Relaxed structures from a DFT study of an adlayer of CO on Co/Si-terminated CoSi2(110)

They can include metastable forms and reference structures, such as a clean host or a free molecule. Learned potentials proposed many of the starting structures, and made any amorphous part.

A slab (C10Co30O10Si60), relaxed in rev-vdW-DF2 with the first 54 atoms held:
110
Lattice="11.3475 0 0 -3.7825 10.6985 0 0 0 25" pbc="T T F"
Co 0 0 6
Si 6.935 0.446 6
Si 9.456 1.337 6
Co 5.043 1.783 6
Si 0.63 2.229 6
Si 3.152 3.12 6
Co -1.261 3.566 6
Si 5.674 4.012 6
Si 8.195 4.904 6
Co 3.783 5.349 6
Si -0.63 5.795 6
Si 1.891 6.687 6
Co -2.522 7.132 6
Si 4.413 7.578 6
Si 6.935 8.47 6
Co 2.522 8.915 6
Si -1.891 9.361 6
Si 0.63 10.253 6
Si 1.261 0.446 7.891
Co 8.195 0.892 7.891
Si 3.783 1.337 7.891
Si 6.304 2.229 7.891
Co 1.891 2.675 7.891
Si 8.826 3.12 7.891
Si 0 4.012 7.891
Co 6.935 4.458 7.891
Si 2.522 4.904 7.891
Si 5.043 5.795 7.891
Co 0.63 6.241 7.891
Si 7.565 6.687 7.891
Si -1.261 7.578 7.891
Co 5.674 8.024 7.891
Si 1.261 8.47 7.891
Si 3.782 9.361 7.891
Co -0.63 9.807 7.891
Si 6.304 10.253 7.891
Co 0 0 9.783
Si 6.935 0.446 9.783
Si 9.456 1.337 9.783
Co 5.043 1.783 9.783
Si 0.63 2.229 9.783
Si 3.152 3.12 9.783
Co -1.261 3.566 9.783
Si 5.674 4.012 9.783
Si 8.195 4.904 9.783
Co 3.783 5.349 9.783
Si -0.63 5.795 9.783
Si 1.891 6.687 9.783
Co -2.522 7.132 9.783
Si 4.413 7.578 9.783
Si 6.935 8.47 9.783
Co 2.522 8.915 9.783
Si -1.891 9.361 9.783
Si 0.63 10.253 9.783
Co 1.893 2.68 11.585
Co -0.631 9.801 11.583
Si 1.25 0.447 11.695
Co 8.196 0.89 11.689
Si 3.795 1.336 11.696
Si 6.275 2.22 11.719
Si 8.854 3.119 11.713
Si -0.008 4.002 11.69
Co 6.937 4.452 11.687
Si 2.54 4.899 11.692
Si 5.025 5.789 11.711
Co 0.63 6.239 11.672
Si 7.583 6.693 11.711
Si -1.278 7.581 11.691
Co 5.671 8.029 11.688
Si 1.268 8.477 11.689
Si 3.754 9.361 11.714
Si 6.335 10.26 11.719
Si 6.858 0.434 13.53
Si 9.536 1.343 13.53
Si 0.739 2.259 13.547
Si 3.056 3.086 13.544
Si 5.609 3.963 13.534
Si 8.258 4.921 13.529
Si -0.648 5.784 13.519
Si 1.909 6.693 13.52
Si 4.349 7.562 13.53
Si 7 8.517 13.534
Si -1.792 9.393 13.542
Si 0.521 10.223 13.546
Co 0.096 0.035 13.688
Co 4.952 1.746 13.689
Co -1.192 3.552 13.672
Co 3.743 5.304 13.671
Co -2.48 7.177 13.67
Co 2.447 8.925 13.672
C 8.2 0.88 14.957
C 6.939 4.431 14.957
C 0.632 6.234 14.989
C 5.669 8.052 14.958
C -1.208 3.54 15.442
C 3.772 5.316 15.44
C -2.498 7.175 15.44
C 2.436 8.934 15.442
C 0.086 0.034 15.456
C 4.981 1.741 15.456
O 8.204 0.87 16.143
O 6.948 4.431 16.145
O 5.66 8.054 16.146
O 0.632 6.229 16.174
O 0.082 0.034 16.608
O 5.001 1.734 16.608
O -1.223 3.533 16.593
O 3.789 5.328 16.591
O -2.507 7.173 16.591
O 2.427 8.937 16.593

A slab (C10Co30O10Si60), relaxed in rev-vdW-DF2 with the first 54 atoms held:
110
Lattice="11.3475 0 0 -3.7825 10.6985 0 0 0 25" pbc="T T F"
Co 0 0 6
Si 6.935 0.446 6
Si 9.456 1.337 6
Co 5.043 1.783 6
Si 0.63 2.229 6
Si 3.152 3.12 6
Co -1.261 3.566 6
Si 5.674 4.012 6
Si 8.195 4.904 6
Co 3.783 5.349 6
Si -0.63 5.795 6
Si 1.891 6.687 6
Co -2.522 7.132 6
Si 4.413 7.578 6
Si 6.935 8.47 6
Co 2.522 8.915 6
Si -1.891 9.361 6
Si 0.63 10.253 6
Si 1.261 0.446 7.891
Co 8.195 0.892 7.891
Si 3.783 1.337 7.891
Si 6.304 2.229 7.891
Co 1.891 2.675 7.891
Si 8.826 3.12 7.891
Si 0 4.012 7.891
Co 6.935 4.458 7.891
Si 2.522 4.904 7.891
Si 5.043 5.795 7.891
Co 0.63 6.241 7.891
Si 7.565 6.687 7.891
Si -1.261 7.578 7.891
Co 5.674 8.024 7.891
Si 1.261 8.47 7.891
Si 3.782 9.361 7.891
Co -0.63 9.807 7.891
Si 6.304 10.253 7.891
Co 0 0 9.783
Si 6.935 0.446 9.783
Si 9.456 1.337 9.783
Co 5.043 1.783 9.783
Si 0.63 2.229 9.783
Si 3.152 3.12 9.783
Co -1.261 3.566 9.783
Si 5.674 4.012 9.783
Si 8.195 4.904 9.783
Co 3.783 5.349 9.783
Si -0.63 5.795 9.783
Si 1.891 6.687 9.783
Co -2.522 7.132 9.783
Si 4.413 7.578 9.783
Si 6.935 8.47 9.783
Co 2.522 8.915 9.783
Si -1.891 9.361 9.783
Si 0.63 10.253 9.783
Co 1.892 2.68 11.584
Co -0.632 9.801 11.585
Si 1.249 0.446 11.695
Co 8.195 0.892 11.69
Si 3.794 1.336 11.695
Si 6.273 2.221 11.719
Si 8.855 3.121 11.714
Si -0.007 4.004 11.689
Co 6.938 4.453 11.687
Si 2.539 4.9 11.691
Si 5.026 5.788 11.711
Co 0.631 6.241 11.672
Si 7.583 6.693 11.711
Si -1.279 7.582 11.691
Co 5.671 8.029 11.687
Si 1.269 8.479 11.689
Si 3.754 9.362 11.714
Si 6.334 10.261 11.719
Si 6.856 0.439 13.531
Si 9.534 1.348 13.531
Si 0.74 2.258 13.546
Si 3.053 3.088 13.542
Si 5.609 3.963 13.534
Si 8.259 4.92 13.53
Si -0.648 5.788 13.52
Si 1.909 6.696 13.519
Si 4.349 7.561 13.529
Si 6.999 8.518 13.534
Si -1.794 9.395 13.544
Si 0.522 10.222 13.546
Co 0.093 0.036 13.689
Co 4.947 1.747 13.688
Co -1.187 3.556 13.672
Co 3.742 5.304 13.67
Co -2.482 7.177 13.671
Co 2.451 8.929 13.672
C 8.193 0.9 14.958
C 6.942 4.424 14.959
C 0.63 6.246 14.989
C 5.668 8.052 14.958
C -1.179 3.549 15.442
C 3.766 5.309 15.44
C -2.508 7.17 15.44
C 2.458 8.94 15.442
C 0.073 0.034 15.456
C 4.948 1.744 15.455
O 8.19 0.907 16.144
O 6.953 4.415 16.146
O 5.659 8.054 16.145
O 0.63 6.249 16.174
O 0.061 0.033 16.608
O 4.944 1.74 16.607
O -1.169 3.549 16.593
O 3.779 5.313 16.591
O -2.523 7.163 16.591
O 2.462 8.947 16.593

A slab (C10Co30O10Si60), relaxed in rev-vdW-DF2 with the first 54 atoms held:
110
Lattice="11.3475 0 0 -3.7825 10.6985 0 0 0 25" pbc="T T F"
Co 0 0 6
Si 6.935 0.446 6
Si 9.456 1.337 6
Co 5.043 1.783 6
Si 0.63 2.229 6
Si 3.152 3.12 6
Co -1.261 3.566 6
Si 5.674 4.012 6
Si 8.195 4.904 6
Co 3.783 5.349 6
Si -0.63 5.795 6
Si 1.891 6.687 6
Co -2.522 7.132 6
Si 4.413 7.578 6
Si 6.935 8.47 6
Co 2.522 8.915 6
Si -1.891 9.361 6
Si 0.63 10.253 6
Si 1.261 0.446 7.891
Co 8.195 0.892 7.891
Si 3.783 1.337 7.891
Si 6.304 2.229 7.891
Co 1.891 2.675 7.891
Si 8.826 3.12 7.891
Si 0 4.012 7.891
Co 6.935 4.458 7.891
Si 2.522 4.904 7.891
Si 5.043 5.795 7.891
Co 0.63 6.241 7.891
Si 7.565 6.687 7.891
Si -1.261 7.578 7.891
Co 5.674 8.024 7.891
Si 1.261 8.47 7.891
Si 3.782 9.361 7.891
Co -0.63 9.807 7.891
Si 6.304 10.253 7.891
Co 0 0 9.783
Si 6.935 0.446 9.783
Si 9.456 1.337 9.783
Co 5.043 1.783 9.783
Si 0.63 2.229 9.783
Si 3.152 3.12 9.783
Co -1.261 3.566 9.783
Si 5.674 4.012 9.783
Si 8.195 4.904 9.783
Co 3.783 5.349 9.783
Si -0.63 5.795 9.783
Si 1.891 6.687 9.783
Co -2.522 7.132 9.783
Si 4.413 7.578 9.783
Si 6.935 8.47 9.783
Co 2.522 8.915 9.783
Si -1.891 9.361 9.783
Si 0.63 10.253 9.783
Co 8.188 0.898 11.596
Co 1.899 2.668 11.597
Si 1.23 0.449 11.708
Si 3.807 1.339 11.706
Si 6.28 2.228 11.706
Si 8.856 3.118 11.707
Si -0.012 3.999 11.705
Co 6.938 4.46 11.681
Si 2.536 4.899 11.697
Si 5.025 5.785 11.703
Co 0.629 6.246 11.677
Si 7.58 6.689 11.694
Si -1.276 7.576 11.694
Co 5.675 8.02 11.677
Si 1.278 8.48 11.703
Si 3.768 9.366 11.697
Co -0.634 9.806 11.681
Si 6.316 10.266 11.705
Si 7.006 0.494 13.546
Si 9.353 1.312 13.545
Si 0.733 2.256 13.545
Si 3.081 3.073 13.546
Si 5.622 3.999 13.53
Si 8.248 4.898 13.523
Si -0.662 5.758 13.528
Si 1.925 6.732 13.525
Si 4.378 7.534 13.525
Si 6.966 8.507 13.528
Si -1.945 9.369 13.523
Si 0.681 10.268 13.53
Co -2.522 7.134 13.649
Co 11.312 0.075 13.687
Co 5.044 1.784 13.683
Co -1.226 3.492 13.687
Co 3.743 5.3 13.665
Co 2.56 8.966 13.665
C 6.935 4.446 14.967
C 0.629 6.256 14.966
C 5.674 8.009 14.966
C -0.633 9.824 14.966
C 3.741 5.29 15.435
C -2.521 7.134 15.422
C 2.56 8.976 15.435
C 11.306 0.069 15.457
C 5.043 1.785 15.451
C -1.223 3.499 15.457
O 6.945 4.459 16.154
O 0.625 6.273 16.154
O 5.678 7.992 16.154
O -0.643 9.814 16.153
O 11.305 0.057 16.608
O 5.042 1.786 16.603
O -1.223 3.511 16.609
O 3.743 5.286 16.586
O -2.52 7.137 16.572
O 2.556 8.98 16.586

A slab (C10Co30O10Si60), relaxed in rev-vdW-DF2 with the first 54 atoms held:
110
Lattice="11.3475 0 0 -3.7825 10.6985 0 0 0 25" pbc="T T F"
Co 0 0 6
Si 6.935 0.446 6
Si 9.456 1.337 6
Co 5.043 1.783 6
Si 0.63 2.229 6
Si 3.152 3.12 6
Co -1.261 3.566 6
Si 5.674 4.012 6
Si 8.195 4.904 6
Co 3.783 5.349 6
Si -0.63 5.795 6
Si 1.891 6.687 6
Co -2.522 7.132 6
Si 4.413 7.578 6
Si 6.935 8.47 6
Co 2.522 8.915 6
Si -1.891 9.361 6
Si 0.63 10.253 6
Si 1.261 0.446 7.891
Co 8.195 0.892 7.891
Si 3.783 1.337 7.891
Si 6.304 2.229 7.891
Co 1.891 2.675 7.891
Si 8.826 3.12 7.891
Si 0 4.012 7.891
Co 6.935 4.458 7.891
Si 2.522 4.904 7.891
Si 5.043 5.795 7.891
Co 0.63 6.241 7.891
Si 7.565 6.687 7.891
Si -1.261 7.578 7.891
Co 5.674 8.024 7.891
Si 1.261 8.47 7.891
Si 3.782 9.361 7.891
Co -0.63 9.807 7.891
Si 6.304 10.253 7.891
Co 0 0 9.783
Si 6.935 0.446 9.783
Si 9.456 1.337 9.783
Co 5.043 1.783 9.783
Si 0.63 2.229 9.783
Si 3.152 3.12 9.783
Co -1.261 3.566 9.783
Si 5.674 4.012 9.783
Si 8.195 4.904 9.783
Co 3.783 5.349 9.783
Si -0.63 5.795 9.783
Si 1.891 6.687 9.783
Co -2.522 7.132 9.783
Si 4.413 7.578 9.783
Si 6.935 8.47 9.783
Co 2.522 8.915 9.783
Si -1.891 9.361 9.783
Si 0.63 10.253 9.783
Co 1.891 2.674 11.597
Co 5.674 8.024 11.596
Si 1.243 0.438 11.705
Co 8.192 0.907 11.681
Si 3.79 1.335 11.694
Si 6.271 2.224 11.706
Si 8.859 3.125 11.706
Si -0.007 4.014 11.694
Co 6.938 4.442 11.681
Si 2.539 4.91 11.704
Si 5.026 5.788 11.705
Co 0.627 6.256 11.681
Si 7.572 6.684 11.694
Si -1.294 7.573 11.706
Si 1.294 8.474 11.706
Si 3.775 9.363 11.694
Co -0.627 9.791 11.681
Si 6.322 10.259 11.704
Si 6.883 0.465 13.527
Si 9.509 1.369 13.528
Si 0.72 2.234 13.54
Si 3.063 3.113 13.539
Si 5.621 3.979 13.528
Si 8.247 4.883 13.527
Si -0.682 5.814 13.526
Si 1.944 6.719 13.528
Si 4.503 7.584 13.539
Si 6.846 8.462 13.538
Si -1.943 9.328 13.528
Si 0.682 10.232 13.527
Co 4.969 1.786 13.669
Co -1.187 3.562 13.669
Co 3.782 5.348 13.681
Co 8.752 7.135 13.669
Co 2.596 8.912 13.669
Co -3.783 10.697 13.681
C 8.185 0.952 14.967
C 6.946 4.396 14.967
C 0.62 6.302 14.967
C -0.618 9.744 14.968
C 4.946 1.781 15.439
C -1.163 3.568 15.438
C 3.781 5.347 15.449
C 8.729 7.131 15.439
C 2.621 8.916 15.439
C 7.558 10.689 15.449
O 8.171 0.975 16.154
O 6.96 4.372 16.154
O 0.605 6.325 16.154
O -0.603 9.719 16.154
O 4.934 1.776 16.59
O -1.151 3.572 16.59
O 3.779 5.345 16.601
O 8.716 7.128 16.59
O 2.635 8.918 16.59
O 7.551 10.681 16.601

A slab (C12Co30O12Si60), relaxed in rev-vdW-DF2 with the first 54 atoms held:
114
Lattice="11.3475 0 0 -3.7825 10.6985 0 0 0 25" pbc="T T F"
Co 0 0 6
Si 6.935 0.446 6
Si 9.456 1.337 6
Co 5.043 1.783 6
Si 0.63 2.229 6
Si 3.152 3.12 6
Co -1.261 3.566 6
Si 5.674 4.012 6
Si 8.195 4.904 6
Co 3.783 5.349 6
Si -0.63 5.795 6
Si 1.891 6.687 6
Co -2.522 7.132 6
Si 4.413 7.578 6
Si 6.935 8.47 6
Co 2.522 8.915 6
Si -1.891 9.361 6
Si 0.63 10.253 6
Si 1.261 0.446 7.891
Co 8.195 0.892 7.891
Si 3.783 1.337 7.891
Si 6.304 2.229 7.891
Co 1.891 2.675 7.891
Si 8.826 3.12 7.891
Si 0 4.012 7.891
Co 6.935 4.458 7.891
Si 2.522 4.904 7.891
Si 5.043 5.795 7.891
Co 0.63 6.241 7.891
Si 7.565 6.687 7.891
Si -1.261 7.578 7.891
Co 5.674 8.024 7.891
Si 1.261 8.47 7.891
Si 3.782 9.361 7.891
Co -0.63 9.807 7.891
Si 6.304 10.253 7.891
Co 0 0 9.783
Si 6.935 0.446 9.783
Si 9.456 1.337 9.783
Co 5.043 1.783 9.783
Si 0.63 2.229 9.783
Si 3.152 3.12 9.783
Co -1.261 3.566 9.783
Si 5.674 4.012 9.783
Si 8.195 4.904 9.783
Co 3.783 5.349 9.783
Si -0.63 5.795 9.783
Si 1.891 6.687 9.783
Co -2.522 7.132 9.783
Si 4.413 7.578 9.783
Si 6.935 8.47 9.783
Co 2.522 8.915 9.783
Si -1.891 9.361 9.783
Si 0.63 10.253 9.783
Si 1.247 0.44 11.688
Co 8.196 0.889 11.668
Si 3.798 1.337 11.688
Si 6.291 2.223 11.688
Co 1.892 2.672 11.668
Si 8.841 3.12 11.688
Si -0.013 4.006 11.688
Co 6.936 4.455 11.668
Si 2.537 4.904 11.688
Si 5.03 5.79 11.688
Co 0.631 6.238 11.668
Si 7.58 6.687 11.688
Si -1.274 7.572 11.688
Co 5.675 8.021 11.668
Si 1.276 8.47 11.688
Si 3.769 9.356 11.688
Co -0.629 9.804 11.668
Si 6.32 10.253 11.688
Si 6.898 0.425 13.512
Si 9.497 1.348 13.512
Si 0.594 2.208 13.512
Si 3.193 3.131 13.512
Si 5.637 3.992 13.512
Si 8.236 4.914 13.512
Si -0.667 5.775 13.512
Si 1.932 6.697 13.512
Si 4.376 7.558 13.512
Si 6.975 8.48 13.512
Si -1.928 9.341 13.512
Si 0.671 10.263 13.512
Co 5.045 1.778 13.649
Co -1.259 3.561 13.649
Co 3.785 5.344 13.649
Co -2.52 7.127 13.649
Co 2.524 8.91 13.649
Co -3.78 10.693 13.649
C 8.2 0.881 14.956
C 1.896 2.663 14.956
C 6.939 4.447 14.956
C 0.635 6.23 14.956
C 5.678 8.013 14.956
C -0.626 9.796 14.956
C 5.048 1.772 15.422
C -1.256 3.554 15.422
C 3.787 5.337 15.422
C -2.517 7.121 15.422
C 2.526 8.904 15.422
C -3.778 10.687 15.422
O 8.202 0.873 16.143
O 1.898 2.656 16.143
O 6.942 4.439 16.143
O 0.637 6.223 16.143
O 5.681 8.005 16.143
O -0.624 9.789 16.143
O 5.05 1.765 16.572
O -1.254 3.548 16.572
O 3.789 5.331 16.572
O -2.515 7.114 16.572
O 2.528 8.897 16.572
O -3.777 10.68 16.572

A slab (C12Co30O12Si60), relaxed in rev-vdW-DF2 with the first 54 atoms held:
114
Lattice="11.3475 0 0 -3.7825 10.6985 0 0 0 25" pbc="T T F"
Co 0 0 6
Si 6.935 0.446 6
Si 9.456 1.337 6
Co 5.043 1.783 6
Si 0.63 2.229 6
Si 3.152 3.12 6
Co -1.261 3.566 6
Si 5.674 4.012 6
Si 8.195 4.904 6
Co 3.783 5.349 6
Si -0.63 5.795 6
Si 1.891 6.687 6
Co -2.522 7.132 6
Si 4.413 7.578 6
Si 6.935 8.47 6
Co 2.522 8.915 6
Si -1.891 9.361 6
Si 0.63 10.253 6
Si 1.261 0.446 7.891
Co 8.195 0.892 7.891
Si 3.783 1.337 7.891
Si 6.304 2.229 7.891
Co 1.891 2.675 7.891
Si 8.826 3.12 7.891
Si 0 4.012 7.891
Co 6.935 4.458 7.891
Si 2.522 4.904 7.891
Si 5.043 5.795 7.891
Co 0.63 6.241 7.891
Si 7.565 6.687 7.891
Si -1.261 7.578 7.891
Co 5.674 8.024 7.891
Si 1.261 8.47 7.891
Si 3.782 9.361 7.891
Co -0.63 9.807 7.891
Si 6.304 10.253 7.891
Co 0 0 9.783
Si 6.935 0.446 9.783
Si 9.456 1.337 9.783
Co 5.043 1.783 9.783
Si 0.63 2.229 9.783
Si 3.152 3.12 9.783
Co -1.261 3.566 9.783
Si 5.674 4.012 9.783
Si 8.195 4.904 9.783
Co 3.783 5.349 9.783
Si -0.63 5.795 9.783
Si 1.891 6.687 9.783
Co -2.522 7.132 9.783
Si 4.413 7.578 9.783
Si 6.935 8.47 9.783
Co 2.522 8.915 9.783
Si -1.891 9.361 9.783
Si 0.63 10.253 9.783
Si 5.049 5.776 11.649
Co 5.698 8.028 11.642
Si 1.254 0.437 11.688
Co 8.188 0.91 11.667
Si 3.793 1.318 11.685
Si 6.288 2.23 11.683
Co 1.902 2.67 11.666
Si 8.855 3.125 11.687
Si -0.003 3.997 11.683
Co 6.957 4.464 11.68
Si 2.543 4.907 11.692
Co 0.616 6.243 11.691
Si 7.602 6.695 11.733
Si -1.286 7.56 11.722
Si 1.285 8.471 11.691
Si 3.773 9.374 11.66
Co -0.642 9.772 11.691
Si 6.303 10.304 11.651
Si 4.408 7.571 13.415
Si 6.902 0.432 13.513
Si 9.493 1.357 13.514
Si 0.607 2.194 13.513
Si 3.205 3.157 13.506
Si 5.656 3.966 13.51
Si 8.239 4.858 13.543
Si -0.649 5.764 13.549
Si 1.974 6.691 13.491
Si 6.857 8.546 13.475
Si -1.948 9.327 13.545
Si 0.695 10.24 13.512
Co 5.037 1.764 13.635
Co 3.861 5.387 13.643
Co 7.545 10.67 13.646
Co -1.235 3.561 13.651
Co 2.585 8.891 13.657
Co 8.745 7.092 13.921
C 1.911 2.681 14.947
C 0.789 6.13 14.948
C 8.191 0.894 14.953
C 6.956 4.29 14.972
C 7.105 7.392 14.986
C -0.601 9.814 14.955
C 5.019 1.749 15.408
C -1.217 3.523 15.422
C 3.908 5.368 15.417
C 2.581 8.879 15.43
C 7.549 10.685 15.416
C -1.912 7.05 15.55
O 8.196 0.892 16.142
O 1.917 2.674 16.135
O 0.888 5.963 16.119
O 6.7 7.138 16.066
O -0.605 9.857 16.142
O 6.994 4.199 16.154
O 5.014 1.74 16.558
O -1.207 3.495 16.572
O 3.948 5.338 16.566
O 2.575 8.864 16.58
O 7.552 10.677 16.567
O -1.602 7.033 16.656

A slab (C12Co30O12Si60), relaxed in rev-vdW-DF2 with the first 54 atoms held:
114
Lattice="11.3475 0 0 -3.7825 10.6985 0 0 0 25" pbc="T T F"
Co 0 0 6
Si 6.935 0.446 6
Si 9.456 1.337 6
Co 5.043 1.783 6
Si 0.63 2.229 6
Si 3.152 3.12 6
Co -1.261 3.566 6
Si 5.674 4.012 6
Si 8.195 4.904 6
Co 3.783 5.349 6
Si -0.63 5.795 6
Si 1.891 6.687 6
Co -2.522 7.132 6
Si 4.413 7.578 6
Si 6.935 8.47 6
Co 2.522 8.915 6
Si -1.891 9.361 6
Si 0.63 10.253 6
Si 1.261 0.446 7.891
Co 8.195 0.892 7.891
Si 3.783 1.337 7.891
Si 6.304 2.229 7.891
Co 1.891 2.675 7.891
Si 8.826 3.12 7.891
Si 0 4.012 7.891
Co 6.935 4.458 7.891
Si 2.522 4.904 7.891
Si 5.043 5.795 7.891
Co 0.63 6.241 7.891
Si 7.565 6.687 7.891
Si -1.261 7.578 7.891
Co 5.674 8.024 7.891
Si 1.261 8.47 7.891
Si 3.782 9.361 7.891
Co -0.63 9.807 7.891
Si 6.304 10.253 7.891
Co 0 0 9.783
Si 6.935 0.446 9.783
Si 9.456 1.337 9.783
Co 5.043 1.783 9.783
Si 0.63 2.229 9.783
Si 3.152 3.12 9.783
Co -1.261 3.566 9.783
Si 5.674 4.012 9.783
Si 8.195 4.904 9.783
Co 3.783 5.349 9.783
Si -0.63 5.795 9.783
Si 1.891 6.687 9.783
Co -2.522 7.132 9.783
Si 4.413 7.578 9.783
Si 6.935 8.47 9.783
Co 2.522 8.915 9.783
Si -1.891 9.361 9.783
Si 0.63 10.253 9.783
Si 1.246 0.443 11.688
Co 8.196 0.892 11.668
Si 3.797 1.34 11.688
Si 6.29 2.226 11.688
Co 1.891 2.675 11.668
Si 8.84 3.124 11.688
Si -0.014 4.01 11.688
Co 6.934 4.458 11.668
Si 2.536 4.907 11.688
Si 5.029 5.793 11.688
Co 0.63 6.241 11.668
Si 7.579 6.69 11.688
Si -1.275 7.575 11.688
Co 5.674 8.024 11.668
Si 1.275 8.473 11.688
Si 3.768 9.359 11.688
Co -0.63 9.807 11.668
Si 6.319 10.256 11.688
Si 6.896 0.431 13.512
Si 9.495 1.353 13.512
Si 0.592 2.214 13.512
Si 3.191 3.136 13.511
Si 5.635 3.997 13.512
Si 8.234 4.92 13.512
Si -0.669 5.78 13.512
Si 1.93 6.703 13.512
Si 4.374 7.563 13.512
Si 6.973 8.486 13.511
Si -1.93 9.346 13.512
Si 0.669 10.269 13.512
Co 0 0 13.649
Co 5.043 1.784 13.649
Co -1.261 3.567 13.649
Co 3.783 5.35 13.649
Co -2.521 7.133 13.649
Co 2.522 8.916 13.649
C 8.196 0.893 14.956
C 1.892 2.676 14.956
C 6.935 4.458 14.956
C 0.631 6.24 14.956
C 5.675 8.025 14.956
C -0.631 9.809 14.956
C 0.002 0 15.422
C 5.042 1.783 15.422
C -1.261 3.567 15.422
C 3.782 5.349 15.422
C -2.522 7.134 15.422
C 2.522 8.917 15.422
O 8.195 0.894 16.143
O 1.891 2.676 16.143
O 6.935 4.458 16.143
O 0.632 6.239 16.143
O 5.674 8.024 16.143
O -0.631 9.81 16.143
O 5.042 1.783 16.572
O -1.26 3.566 16.572
O 3.78 5.348 16.572
O -2.523 7.135 16.572
O 2.521 8.917 16.572
O -3.78 10.697 16.572

A slab (C13Co30O13Si60), relaxed in rev-vdW-DF2 with the first 54 atoms held:
116
Lattice="11.3475 0 0 -3.7825 10.6985 0 0 0 25" pbc="T T F"
Co 0 0 6
Si 6.935 0.446 6
Si 9.456 1.337 6
Co 5.043 1.783 6
Si 0.63 2.229 6
Si 3.152 3.12 6
Co -1.261 3.566 6
Si 5.674 4.012 6
Si 8.195 4.904 6
Co 3.783 5.349 6
Si -0.63 5.795 6
Si 1.891 6.687 6
Co -2.522 7.132 6
Si 4.413 7.578 6
Si 6.935 8.47 6
Co 2.522 8.915 6
Si -1.891 9.361 6
Si 0.63 10.253 6
Si 1.261 0.446 7.891
Co 8.195 0.892 7.891
Si 3.783 1.337 7.891
Si 6.304 2.229 7.891
Co 1.891 2.675 7.891
Si 8.826 3.12 7.891
Si 0 4.012 7.891
Co 6.935 4.458 7.891
Si 2.522 4.904 7.891
Si 5.043 5.795 7.891
Co 0.63 6.241 7.891
Si 7.565 6.687 7.891
Si -1.261 7.578 7.891
Co 5.674 8.024 7.891
Si 1.261 8.47 7.891
Si 3.782 9.361 7.891
Co -0.63 9.807 7.891
Si 6.304 10.253 7.891
Co 0 0 9.783
Si 6.935 0.446 9.783
Si 9.456 1.337 9.783
Co 5.043 1.783 9.783
Si 0.63 2.229 9.783
Si 3.152 3.12 9.783
Co -1.261 3.566 9.783
Si 5.674 4.012 9.783
Si 8.195 4.904 9.783
Co 3.783 5.349 9.783
Si -0.63 5.795 9.783
Si 1.891 6.687 9.783
Co -2.522 7.132 9.783
Si 4.413 7.578 9.783
Si 6.935 8.47 9.783
Co 2.522 8.915 9.783
Si -1.891 9.361 9.783
Si 0.63 10.253 9.783
Si 1.28 0.399 11.632
Si 2.503 4.95 11.632
Co 8.201 0.915 11.695
Si 3.82 1.346 11.712
Si 6.291 2.214 11.701
Co 1.891 2.675 11.67
Si 8.84 3.135 11.701
Si -0.037 4.003 11.712
Co 6.929 4.434 11.694
Si 5.027 5.794 11.681
Co 0.601 6.238 11.673
Si 7.569 6.687 11.675
Si -1.283 7.584 11.678
Co 5.674 8.024 11.659
Si 1.283 8.464 11.678
Si 3.779 9.36 11.675
Co -0.6 9.81 11.673
Si 6.321 10.254 11.681
Si 0.651 2.162 13.432
Si 3.132 3.187 13.432
Si 6.929 0.399 13.538
Si 9.552 1.346 13.503
Si 5.578 4.003 13.502
Si 8.202 4.949 13.537
Si -0.683 5.818 13.529
Si 1.906 6.719 13.504
Si 4.376 7.542 13.501
Si 6.973 8.505 13.501
Si -1.905 9.328 13.504
Si 0.685 10.229 13.53
Co 0.068 0.017 13.628
Co 3.716 5.332 13.628
Co 8.808 7.138 13.634
Co 2.541 8.909 13.635
Co 5.035 1.759 13.877
Co -1.252 3.59 13.877
C 8.353 0.7 14.927
C 6.777 4.651 14.925
C 5.675 8.023 14.94
C 3.389 2.068 14.953
C 0.394 3.279 14.954
C 0.599 6.366 14.957
C -0.597 9.679 14.958
C 3.655 5.363 15.4
C 8.797 7.158 15.407
C 2.556 8.884 15.407
C -3.652 10.688 15.4
C 5.745 1.801 15.496
C 9.387 3.555 15.497
O 3.009 1.798 16.036
O 0.774 3.547 16.037
O 8.47 0.48 16.09
O 6.66 4.873 16.088
O 0.568 6.443 16.141
O 5.676 8.021 16.127
O -0.564 9.599 16.141
O 3.596 5.386 16.548
O -3.592 10.671 16.548
O 6.081 1.856 16.595
O 9.052 3.506 16.597
O 8.795 7.168 16.556
O 2.563 8.868 16.556
